Relaxed surfaces of CuPt2Al (I4/mmm)

Miller indices refer to the conventional cell with roughly a = 3.9 Å, c = 7.0 Å. A slab's termination, or an adsorbate's site, needn't be the most stable one. Unless it was free, the lattice is the bulk crystal's, which may come from another functional.

A (112) slab (7 Al, 7 Cu and 14 Pt atoms), relaxed in r2SCAN+rVV10:
28
Lattice="4.4379 0 0 0 5.6401 0 0 0 27.2849" pbc="T T F"
Cu 0.251 0 6.969
Al 0.243 2.82 7.101
Pt 2.477 1.398 7.213
Pt 2.477 4.242 7.213
Al 2.638 0 9.319
Pt 0.406 1.404 9.265
Cu 2.625 2.82 9.344
Pt 0.406 4.236 9.265
Cu 0.879 0 11.444
Al 0.869 2.82 11.432
Pt 3.093 1.409 11.484
Pt 3.093 4.231 11.484
Al 3.5 0 13.642
Pt 1.281 1.411 13.642
Cu 3.5 2.82 13.642
Pt 1.281 4.229 13.642
Cu 1.683 0 15.84
Pt 3.907 1.409 15.801
Pt 3.907 4.231 15.801
Al 1.693 2.82 15.853
Cu 4.375 2.82 17.941
Al 4.362 0 17.966
Pt 2.156 1.404 18.02
Pt 2.156 4.236 18.02
Pt 0.085 1.398 20.072
Pt 0.085 4.242 20.072
Al 2.319 2.82 20.183
Cu 2.311 0 20.316

A (114) slab (14 Al, 14 Cu and 28 Pt atoms), relaxed in r2SCAN+rVV10:
56
Lattice="5.6401 0 0 0 13.1989 0 0 0 24.47" pbc="T T F"
Cu 2.82 2.134 7.25
Al 0 2.237 7.444
Pt 1.444 4.136 8.034
Pt 4.196 4.136 8.034
Pt 1.398 10.551 7.986
Pt 4.242 10.551 7.986
Cu 2.82 6.228 8.397
Cu 0 12.625 8.368
Al 0 6.139 8.579
Al 2.82 12.466 8.672
Pt 1.432 1.352 9.274
Pt 4.208 1.352 9.274
Pt 1.414 8.125 9.286
Pt 4.226 8.125 9.286
Al 0 10.238 10.036
Cu 0 3.466 10.072
Al 2.82 3.513 10.072
Cu 2.82 10.171 10.08
Pt 1.418 5.633 10.708
Pt 4.222 5.633 10.708
Pt 1.403 12.279 10.886
Pt 4.237 12.279 10.886
Al 2.82 7.748 11.428
Cu 0 7.751 11.415
Cu 2.82 1.167 11.526
Al 0 1.147 11.564
Pt 1.41 3.243 12.235
Pt 4.23 3.243 12.235
Pt 1.398 9.843 12.235
Pt 4.242 9.843 12.235
Al 0 5.339 12.906
Cu 2.82 5.32 12.944
Al 2.82 11.938 13.042
Cu 0 11.934 13.055
Pt 1.403 7.407 13.584
Pt 4.237 7.407 13.584
Pt 1.418 0.854 13.762
Pt 4.222 0.854 13.762
Cu 0 3.02 14.398
Al 2.82 2.974 14.398
Al 0 9.447 14.434
Cu 2.82 9.515 14.39
Pt 1.432 5.134 15.196
Pt 4.208 5.134 15.196
Pt 1.414 11.56 15.184
Pt 4.226 11.56 15.184
Al 2.82 7.219 15.798
Al 0 0.347 15.891
Cu 2.82 0.258 16.073
Cu 0 7.06 16.102
Pt 1.444 2.35 16.436
Pt 4.196 2.35 16.436
Pt 1.398 9.134 16.484
Pt 4.242 9.134 16.484
Al 0 4.249 17.026
Cu 2.82 4.353 17.22

A (213) slab (16 Al, 16 Cu and 32 Pt atoms), relaxed in r2SCAN+rVV10:
64
Lattice="8.9177 0 0 -1.7835 8.6948 0 0 0 25.4667" pbc="T T F"
Cu -1.671 8.462 7.236
Pt 0.992 2.167 7.621
Pt 0.103 6.615 7.648
Al 2.734 0.349 7.861
Al 1.835 4.688 7.86
Pt 3.617 2.803 8.279
Pt 2.754 7.146 8.267
Cu 5.398 0.927 8.373
Cu 4.511 5.277 8.361
Pt 6.198 3.362 8.929
Pt 5.361 7.728 8.885
Al 7.99 1.56 9.133
Al 7.086 5.866 9.097
Pt -0.055 4.079 9.466
Pt -0.911 8.393 9.648
Cu 1.758 2.196 10
Cu 0.911 6.522 9.999
Pt 3.576 0.316 10.28
Pt 2.685 4.641 10.283
Al 3.563 7.094 10.644
Al 4.464 2.741 10.659
Pt 5.349 5.225 10.943
Pt 6.252 0.846 10.96
Cu 7.155 3.304 11.327
Cu 6.234 7.648 11.368
Pt -0.91 5.752 11.643
Pt -0.017 1.395 11.684
Al 0.87 3.854 11.982
Al 0.01 8.191 12.059
Pt 2.668 1.95 12.402
Pt 1.789 6.279 12.395
Cu 4.446 0.045 12.732
Cu 3.579 4.388 12.735
Pt 5.358 2.483 13.065
Pt 4.453 6.849 13.071
Al 6.233 4.937 13.407
Al 7.156 0.58 13.485
Pt 8.043 3.038 13.783
Pt 7.152 7.376 13.824
Cu 0.871 1.129 14.139
Cu 0.009 5.479 14.099
Pt 1.774 3.587 14.507
Pt 0.893 7.903 14.523
Al 3.562 1.692 14.808
Al 2.68 6.034 14.822
Pt 4.45 4.118 15.187
Pt 3.557 8.487 15.184
Cu 6.268 2.237 15.466
Cu 5.331 6.606 15.468
Pt 7.153 4.735 15.818
Pt 8.08 0.354 16.001
Al 0.036 2.874 16.333
Al -0.843 7.262 16.369
Pt 1.828 1.071 16.538
Pt 0.881 5.4 16.582
Cu 2.628 3.507 17.094
Cu 1.731 7.851 17.106
Pt 4.409 1.63 17.188
Pt 3.489 5.981 17.2
Al 5.292 4.084 17.606
Al 4.408 8.44 17.607
Pt 7.034 2.266 17.846
Pt 6.139 6.513 17.819
Cu 7.914 4.666 18.231

A (111) slab (16 Al, 16 Cu and 32 Pt atoms), relaxed in r2SCAN+rVV10:
64
Lattice="5.6401 0 0 0 14.8219 0 0 0 24.6515" pbc="T T F"
Cu 0 14.811 7.153
Al 2.82 14.724 7.325
Pt 1.38 12.771 7.824
Pt 4.26 12.771 7.824
Pt 1.409 5.235 7.862
Pt 4.231 5.235 7.862
Cu 0 10.622 8.183
Al 2.82 10.674 8.347
Cu 2.82 3.184 8.36
Al 0 3.247 8.532
Pt 1.402 1.128 8.99
Pt 4.238 1.128 8.99
Pt 1.398 8.699 9.121
Pt 4.242 8.699 9.121
Cu 0 6.542 9.519
Al 2.82 6.555 9.522
Al 0 13.771 9.755
Cu 2.82 13.756 9.785
Pt 1.404 11.543 10.34
Pt 4.236 11.543 10.34
Pt 1.418 4.37 10.466
Pt 4.222 4.37 10.466
Cu 0 2.186 10.948
Al 2.82 2.188 10.932
Al 0 9.474 11.115
Cu 2.82 9.473 11.151
Pt 1.414 7.269 11.621
Pt 4.226 7.269 11.621
Pt 1.41 0.083 11.678
Pt 4.23 0.083 11.678
Cu 0 12.732 12.175
Al 2.82 12.707 12.21
Al 0 5.234 12.442
Cu 2.82 5.208 12.476
Pt 1.41 3.035 12.974
Pt 4.23 3.035 12.974
Pt 1.406 10.672 13.03
Pt 4.234 10.672 13.03
Cu 0 8.468 13.501
Al 2.82 8.466 13.537
Al 0 0.931 13.72
Cu 2.82 0.933 13.704
Pt 1.402 13.571 14.185
Pt 4.238 13.571 14.185
Pt 1.416 6.398 14.311
Pt 4.224 6.398 14.311
Cu 0 4.185 14.867
Al 2.82 4.17 14.897
Al 0 11.385 15.13
Cu 2.82 11.399 15.132
Pt 1.422 9.242 15.53
Pt 4.218 9.242 15.53
Pt 1.418 1.991 15.661
Pt 4.222 1.991 15.661
Al 2.82 14.693 16.119
Al 0 7.266 16.304
Cu 0 14.756 16.291
Cu 2.82 7.319 16.469
Pt 1.44 5.17 16.827
Pt 4.2 5.17 16.827
Pt 1.411 12.705 16.79
Pt 4.23 12.705 16.79
Al 0 3.216 17.326
Cu 2.82 3.129 17.498
